Relaxed structures from a DFT study of an ordered monolayer of the alkyne C20H38 (Si-H* + R-C≡CH → Si-CH=CHR*, R = octadecyl) on Si(100)-(2×1), with one H on each dimer atom; 3.38 molecules per nm², 2 per cell

They can include metastable forms, forms that only their symmetry keeps from distorting, and reference structures, such as a clean host or a free molecule. Many lattices were held, and may come from another functional. Learned potentials proposed many of the starting structures, and made any amorphous part.

A slab (40 C, 88 H and 28 Si atoms), relaxed in rev-vdW-DF2 with the first 16 atoms held:
156
Lattice="8.1537 -2.7179 0 5.4358 5.4358 0 0 0 54" pbc="T T F"
H 4.632 -0.804 1
H 0.806 0.806 1.005
H 6.239 0.804 1
H 1.912 1.912 1.005
H 7.35 1.914 1
H 3.523 3.524 1.005
H 8.957 3.522 1
H 4.63 4.63 1.005
Si 0 0 1.928
Si 5.436 0 1.928
Si 2.718 2.718 1.928
Si 8.154 2.718 1.928
Si 6.795 -1.359 3.287
Si 4.077 1.359 3.287
Si 9.513 1.359 3.287
Si 6.795 4.077 3.287
Si 10.848 2.743 4.65
Si 2.742 -0.023 4.653
Si 8.13 0.021 4.653
Si 5.459 2.694 4.655
Si 1.358 1.357 5.938
Si 12.227 1.361 5.932
Si 6.798 1.358 6.103
Si 9.511 4.073 6.1
Si 10.859 0.014 7.259
Si 5.441 5.424 7.259
Si 5.427 0.004 7.502
Si 8.155 2.717 7.516
Si 6.878 -1.426 8.738
Si 3.99 1.446 8.739
Si 9.591 1.295 8.787
Si 6.717 4.138 8.772
Si 8.659 -0.518 9.987
Si 2.22 0.496 9.993
Si 11.423 2.215 9.972
Si 4.935 3.189 10.025
H 8.55 3.386 11.097
H 8.23 -0.177 11.393
H 11.119 2.625 11.385
C 2.789 -0.053 11.689
C 5.271 2.576 11.771
H 5.458 1.495 11.86
C 8.629 4.122 11.914
H 2.866 0.686 12.501
H 9.474 1.577 12.46
H 5.091 4.408 12.803
C 5.271 3.325 12.889
H 4.879 -1.626 13.19
C 9.226 3.589 13.185
H 7.959 1.839 13.318
C 9.036 2.082 13.34
H 6.093 0.81 13.773
H 10.08 -0.47 13.865
H 8.809 4.13 14.055
H 4.434 0.99 14.342
C 5.536 2.846 14.294
C 5.469 1.335 14.521
H 8.48 -0.29 14.593
C 9.672 1.518 14.605
H 10.743 1.799 14.636
H 6.532 3.23 14.602
C 9.543 0 14.712
H 4.825 3.352 14.978
H 6.354 -1.132 15.317
H 2.288 0.146 15.345
H 9.211 1.989 15.497
C 5.924 0.901 15.917
H 4.751 -0.914 16.022
C 10.074 -0.553 16.031
C 5.81 -0.61 16.13
H 0.691 0.384 16.063
H 6.973 1.219 16.077
H 2.989 2.432 16.142
C 1.759 0.654 16.176
H 5.328 1.429 16.688
H 12.166 2.306 16.827
H 9.554 -0.051 16.871
H 8.096 3.537 16.857
C 6.339 -1.103 17.478
C 2.282 0.128 17.512
H 10.571 2.535 17.546
H 7.402 -0.814 17.587
H 3.349 0.404 17.623
H 6.499 3.775 17.574
C 11.635 2.819 17.654
C 7.565 4.054 17.681
H 5.801 -0.586 18.298
H 1.753 0.644 18.338
H 4.387 2.99 18.322
H 8.486 1.518 18.369
H 10.945 0.507 19.042
C 12.164 2.297 18.991
C 8.095 3.543 19.02
H 6.888 1.748 19.086
H 13.23 2.574 19.101
H 9.159 3.829 19.127
C 7.953 2.033 19.194
C 3.858 3.501 19.152
H 4.759 0.947 19.822
H 11.634 2.808 19.82
H 7.563 4.059 19.844
H 8.88 -0.502 19.881
H 3.165 1.184 20.543
C 8.483 1.523 20.533
C 4.385 2.973 20.487
H 7.279 -0.275 20.59
H 9.547 1.81 20.642
H 5.452 3.248 20.596
C 8.343 0.011 20.704
C 4.232 1.461 20.65
H 5.146 -1.089 21.339
H 3.857 3.486 21.316
H 1.11 0.189 21.404
H 7.948 2.036 21.357
H 3.546 -0.852 22.049
C 8.866 -0.5 22.045
C 4.76 0.941 21.987
H 7.657 -2.295 22.101
H 5.826 1.22 22.095
C 8.721 -2.011 22.22
C 4.612 -0.571 22.16
H 9.93 -0.216 22.159
H 4.23 1.456 22.813
H 8.329 0.016 22.866
H 10.979 2.32 22.887
H 6.916 3.608 22.931
C 5.132 -1.081 23.505
H 9.357 2.561 23.541
H 6.197 -0.802 23.618
C 1.08 0.201 23.569
H 5.312 3.839 23.631
H 2.142 0.489 23.688
C 10.417 2.844 23.686
C 6.375 4.126 23.748
H 4.596 -0.561 24.323
H 8.689 -1.998 24.383
H 3.162 3.032 24.435
H 7.306 1.57 24.469
H 9.693 0.546 25.096
C 10.894 2.347 25.051
C 6.892 3.619 25.095
C 10.753 0.836 25.235
H 5.694 1.796 25.179
H 11.952 2.638 25.197
H 7.953 3.909 25.211
C 6.749 2.106 25.257
H 10.324 2.866 25.847
H 6.348 4.134 25.909
H 3.489 0.997 25.999
H 7.131 1.76 26.231
C 3.084 3.057 26.597
H 1.87 1.246 26.685
H 4.145 3.339 26.731
C 2.927 1.547 26.772
H 10.68 0.865 27.394
H 3.293 1.209 27.754

A slab (40 C, 88 H and 28 Si atoms), relaxed in rev-vdW-DF2 with the first 16 atoms held:
156
Lattice="5.4358 -5.4358 0 5.4358 5.4358 0 0 0 54" pbc="T T F"
H 3.521 -1.914 1
H 4.632 -0.804 1
H 0.806 0.806 1.005
H 6.239 0.804 1
H 1.912 1.912 1.005
H 7.35 1.914 1
H 3.524 3.523 1.005
H 4.63 4.63 1.005
Si 2.718 -2.718 1.928
Si 0 0 1.928
Si 5.436 0 1.928
Si 2.718 2.718 1.928
Si 4.077 -4.077 3.287
Si 1.359 -1.359 3.287
Si 6.795 -1.359 3.287
Si 4.077 1.359 3.287
Si 5.412 -2.694 4.661
Si 2.741 -0.024 4.658
Si 8.13 0.024 4.661
Si 5.459 2.694 4.658
Si 1.358 1.356 5.948
Si 4.077 4.074 5.948
Si 4.075 -1.358 6.113
Si 6.793 1.36 6.113
Si 2.717 2.715 7.278
Si 5.435 5.433 7.278
Si 2.71 -2.71 7.525
Si 5.428 0.008 7.525
Si 6.855 -1.441 8.771
Si 1.282 -1.275 8.791
Si 9.573 1.278 8.772
Si 4 1.443 8.791
Si 5.935 -3.243 9.993
Si 8.653 -0.525 9.993
Si 2.227 0.507 10.047
Si 4.945 3.225 10.047
H 5.535 -2.865 11.392
H 8.252 -0.148 11.392
H 4.826 0.116 11.408
H 7.544 2.832 11.406
C 2.755 0.15 11.812
C 5.473 2.869 11.812
C 4.044 0.032 12.179
C 6.762 2.749 12.178
H 1.973 0.071 12.583
H 4.692 2.792 12.584
H 3.83 -3.387 12.888
H 6.547 -0.668 12.889
H 5.566 -2.059 13.338
H 8.284 0.659 13.338
C 5.82 -1.029 13.642
C 4.569 -0.147 13.574
C 8.539 1.689 13.641
C 7.287 2.57 13.574
H 2.116 -1.864 13.97
H 4.834 0.855 13.97
H 3.776 -0.532 14.241
H 6.495 2.184 14.241
H 5.768 -4.195 14.313
H 8.485 -1.476 14.314
H 7.548 -2.917 14.713
H 10.265 -0.199 14.713
C 6.482 -1.053 15.016
C 9.201 1.666 15.016
C 5.048 -4.603 15.05
C 7.765 -1.885 15.05
H 3.993 -2.734 15.333
H 6.71 -0.017 15.334
H 5.771 -1.448 15.768
H 2.283 0.432 15.764
H 8.489 1.271 15.767
H 5.001 3.149 15.765
H 1.374 -1.036 16.133
H 4.092 1.681 16.133
C 5.696 -4.641 16.433
C 8.414 -1.923 16.434
C 1.562 -0.003 16.483
C 4.28 2.714 16.483
H 5.89 -3.605 16.774
H 8.607 -0.887 16.773
H 7.697 -2.348 17.162
H 4.226 -0.384 17.21
H 10.415 0.37 17.162
H 6.944 2.334 17.211
H 3.33 -1.864 17.556
H 6.047 0.854 17.557
C 3.505 -0.834 17.92
C 2.195 -0.048 17.873
C 6.223 1.884 17.921
C 4.913 2.67 17.873
H 2.374 0.985 18.227
H 5.091 3.703 18.227
H 1.477 -0.491 18.589
H 4.194 2.227 18.59
H 6.168 -1.216 18.653
H 8.885 1.502 18.654
H 5.273 -2.701 18.987
H 7.991 0.017 18.988
C 4.133 -0.889 19.312
C 6.85 1.829 19.313
C 5.446 -1.672 19.358
C 8.163 1.046 19.359
H 4.307 0.141 19.677
H 7.024 2.859 19.678
H 3.413 -1.341 20.021
H 6.13 1.377 20.022
H 5.388 -4.774 20.105
H 8.106 -2.057 20.104
H 7.212 -3.543 20.432
H 9.93 -0.825 20.432
C 7.38 -2.515 20.804
C 6.067 -1.734 20.753
C 10.098 0.204 20.805
C 8.785 0.984 20.754
H 3.519 -3.422 21.124
H 6.237 -0.705 21.123
H 5.344 -2.189 21.456
H 8.061 0.529 21.457
H 1.884 -0.179 21.573
H 4.602 2.539 21.574
H 3.705 1.052 21.89
H 6.423 3.77 21.889
C 7.992 -2.576 22.204
C 10.71 0.142 22.204
C 1.152 -0.638 22.266
C 3.87 2.08 22.267
H 5.441 -4.265 22.575
H 8.159 -1.547 22.575
H 7.264 -3.032 22.901
H 9.983 -0.314 22.902
H 3.798 -1.024 23.036
H 6.515 1.694 23.037
H 2.904 -2.512 23.349
H 5.621 0.206 23.351
C 3.069 -1.485 23.729
C 1.755 -0.705 23.67
C 5.786 1.233 23.731
C 4.473 2.013 23.671
H 1.92 0.322 24.047
H 4.637 3.041 24.047
H 3.74 1.556 24.363
H 6.459 4.273 24.362
H 5.733 -1.871 24.463
H 8.45 0.847 24.464
H 4.872 -3.369 24.874
H 7.589 -0.65 24.877
C 3.681 -1.555 25.129
C 6.398 1.164 25.131
C 5.008 -2.314 25.164
C 7.725 0.405 25.166
H 3.83 -0.528 25.508
H 6.546 2.192 25.509
H 2.963 -2.029 25.821
H 5.68 0.69 25.823
H 5.461 -2.3 26.168
H 8.179 0.421 26.17

A slab (40 C, 88 H and 28 Si atoms), relaxed in rev-vdW-DF2 with the first 16 atoms held:
156
Lattice="8.1537 -2.7179 0 5.4358 5.4358 0 0 0 54" pbc="T T F"
H 4.632 -0.804 1
H 0.806 0.806 1.005
H 6.239 0.804 1
H 1.912 1.912 1.005
H 7.35 1.914 1
H 3.523 3.524 1.005
H 8.957 3.522 1
H 4.63 4.63 1.005
Si 0 0 1.928
Si 5.436 0 1.928
Si 2.718 2.718 1.928
Si 8.154 2.718 1.928
Si 6.795 -1.359 3.287
Si 4.077 1.359 3.287
Si 9.513 1.359 3.287
Si 6.795 4.077 3.287
Si 2.742 -0.025 4.65
Si 5.457 2.697 4.648
Si 8.13 0.024 4.653
Si 10.846 2.742 4.656
Si 1.36 1.355 5.932
Si 4.081 4.08 5.936
Si 4.074 -1.356 6.104
Si 6.786 1.361 6.094
Si 2.731 2.704 7.249
Si 8.155 -2.713 7.266
Si 5.435 0.006 7.512
Si 8.136 2.723 7.499
Si 9.586 1.282 8.709
Si 6.868 -1.426 8.762
Si 4.007 1.435 8.776
Si 6.7 4.146 8.769
Si 8.682 -0.495 9.969
Si 2.216 0.495 9.995
Si 11.323 2.234 9.969
Si 4.9 3.244 10.017
H 8.348 -0.066 11.379
H 2.582 0.129 11.414
H 6.25 -0.804 11.653
C 10.711 2.764 11.655
C 5.439 2.877 11.773
H 6.516 2.714 11.928
C 5.595 -1.489 12.207
H 10.049 2.084 12.217
H 3.546 3.033 12.697
C 4.623 2.865 12.843
C 5.176 -1.03 13.574
H 5.247 0.068 13.624
H 7.954 -1.969 13.735
H 4.117 -1.296 13.749
H 6.976 1.81 13.808
H 7.011 3.522 14.238
C 5.037 2.653 14.272
H 7.759 -0.358 14.446
C 6.541 2.554 14.503
C 7.539 -1.431 14.61
C 6.026 -1.653 14.696
H 4.528 1.748 14.662
H 11.263 2.694 14.721
H 4.619 3.48 14.882
H 2.048 0.374 15.125
H 8.945 1.647 15.336
H 5.665 -1.255 15.663
H 10.028 -0.712 15.793
C 8.218 -1.907 15.896
C 6.932 2.165 15.927
C 1.586 0.948 15.953
H 8.78 3.275 16
H 6.565 1.143 16.143
C 8.444 2.228 16.137
H 5.233 5.187 16.075
H 4.159 0.047 16.65
H 6.427 2.829 16.657
H 7.783 -1.35 16.751
H 10.939 1.293 16.842
C 2.134 0.459 17.297
H 1.844 -0.601 17.44
H 3.943 1.651 17.36
C 3.646 0.59 17.469
C 8.921 1.717 17.495
H 8.613 0.662 17.622
H 10.733 2.895 17.556
C 10.434 1.835 17.668
H 1.63 1.016 18.113
H 6.167 -0.373 18.204
H 8.412 2.28 18.302
H 4.819 3.646 18.314
C 4.137 0.056 18.818
H 3.833 -1.003 18.924
H 5.953 1.232 18.909
C 5.648 0.173 19.017
C 10.957 1.311 19.002
H 12.746 2.529 19.026
H 10.679 0.246 19.12
C 4.316 4.181 19.146
H 3.617 0.599 19.633
H 8.161 -0.784 19.743
H 10.454 1.847 19.831
H 6.874 3.277 19.802
C 6.132 -0.359 20.367
H 7.944 0.822 20.444
H 5.83 -1.419 20.477
C 4.853 3.662 20.477
H 6.645 4.88 20.509
C 7.645 -0.238 20.558
H 4.578 2.597 20.596
C 6.366 3.814 20.628
H 5.615 0.186 21.182
H 2.018 1.55 21.266
H 8.91 2.887 21.322
H 4.348 4.196 21.307
C 8.144 -0.761 21.906
H 7.853 -1.823 22.022
H 3.25 -0.94 22.017
H 9.944 0.439 21.96
C 6.885 3.295 21.967
C 9.657 -0.623 22.083
H 6.597 2.232 22.084
C 8.396 3.434 22.138
H 7.629 -0.218 22.723
H 4.04 1.187 22.763
H 6.373 3.835 22.788
H 10.926 2.495 22.859
C 2.02 1.585 23.429
H 3.81 2.8 23.441
H 5.266 -1.319 23.523
C 8.899 2.921 23.487
H 1.74 0.522 23.555
C 3.534 1.737 23.583
H 8.608 1.859 23.611
C 10.411 3.058 23.664
H 9.664 -0.587 24.248
H 6.085 0.838 24.233
H 8.385 3.47 24.301
H 12.937 2.133 24.397
C 4.08 1.25 24.925
H 5.863 2.47 24.863
C 5.597 1.412 25.044
C 10.911 2.57 25.023
H 7.284 -1.676 25.05
H 3.81 0.187 25.074
H 10.617 1.511 25.163
C 12.424 2.703 25.198
H 3.586 1.805 25.747
H 10.397 3.135 25.825
H 6.818 4.486 25.95
C 6.155 0.968 26.395
H 7.251 1.08 26.437
H 5.917 -0.09 26.596
H 1.172 0.685 26.613
C 12.926 2.223 26.56
H 4.47 3.888 26.707
C 6.287 5.071 26.719
H 5.727 1.566 27.217
H 12.418 2.799 27.356
H 6.626 4.713 27.704
